Relaxed structures: In0.1875Al0.0625Ga0.75As/AlAs0.75Sb0.25 on GaAs(001)

Each layer is strained to the substrate's lattice, and an alloy is one quasirandom cell.

A superlattice of the two layers (Al25As42Ga18In5Sb6), relaxed in r2SCAN:
96
Lattice="7.9917 0 0 0 7.9917 0 0 0 35.1896" pbc="T T T"
Ga 0.025 3.958 0.631
In 0.049 0.017 0.684
Ga 3.99 3.883 0.684
Ga 3.944 0.107 0.777
As 6.005 3.883 2.04
As 2.01 3.969 2.127
As 5.922 0.12 2.166
As 2.067 0.02 2.306
Ga 5.984 2.04 3.633
Ga 2.047 5.944 3.616
In 5.964 5.961 3.587
Ga 2.009 2.046 3.658
As 7.985 2.101 5.028
As 4.002 2.021 5.1
As 0.095 5.891 5.058
As 3.92 5.987 5.174
In 0.013 0.007 6.552
Ga 3.982 0.021 6.561
Al 0.016 3.991 6.554
Ga 3.988 3.988 6.554
As 2.014 3.985 7.979
As 5.983 4 7.957
As 2.09 0.006 8.092
As 5.902 7.989 8.071
Ga 2.034 2.033 9.436
Ga 5.954 2.038 9.431
Ga 2.038 5.954 9.443
Ga 5.955 5.955 9.438
As 0.007 2.091 10.775
As 7.991 5.898 10.797
As 3.984 2.023 10.899
As 3.998 5.969 10.919
In 0.006 0.01 12.299
Ga 3.989 0.011 12.304
Ga 0.022 3.98 12.307
Ga 3.982 3.985 12.354
As 6.006 3.916 13.712
As 5.897 0.083 13.787
As 1.994 4.002 13.797
As 2.092 7.985 13.823
Ga 2.025 1.988 15.216
Ga 5.966 2.019 15.238
Ga 2.016 6.005 15.243
In 5.98 5.973 15.28
As 0.012 1.972 16.614
As 3.983 2.001 16.697
As 0.111 6.02 16.762
As 3.886 6.002 16.801
Al 0.103 3.948 18.046
Al 0.014 0.051 18.141
Al 3.885 3.977 18.131
Al 3.984 0.028 18.184
As 6.017 0.04 19.601
As 1.978 0.05 19.592
As 1.962 3.946 19.607
Sb 6.021 3.977 19.611
Al 1.91 5.999 20.939
Al 1.986 1.991 21.08
Al 6.114 6.105 21.094
Al 6 1.909 21.196
As 0.074 6.011 22.549
Sb 3.956 6.003 22.538
As 0.045 1.984 22.57
As 3.946 1.981 22.557
Al 0.095 3.999 23.979
Al 0.112 7.99 23.996
Al 3.876 0.091 24.084
Al 3.892 3.897 24.066
As 1.968 0.013 25.565
Sb 6.013 0.009 25.56
As 1.97 3.983 25.564
Sb 6.012 3.984 25.567
Al 1.977 1.982 27.003
Al 1.99 6.01 26.986
Al 6.009 1.993 27.22
Al 5.992 5.996 27.202
As 0.067 1.977 28.529
As 3.928 1.967 28.512
As 0.061 6.014 28.525
As 3.926 6.025 28.509
Al 0.114 3.985 29.9
Al 3.869 3.999 29.873
Al 0.031 0.012 29.984
Al 3.963 7.989 29.998
As 1.985 0.006 31.449
As 6.007 0.024 31.402
As 2.004 3.98 31.422
Sb 5.976 3.981 31.387
Al 1.931 5.977 32.829
Al 2.012 2.002 32.876
Al 6.084 6.089 32.893
Al 5.972 1.914 32.971
As 0.031 2.06 34.287
As 0.029 5.916 34.339
As 3.956 1.96 34.38
Sb 3.988 6.025 34.428
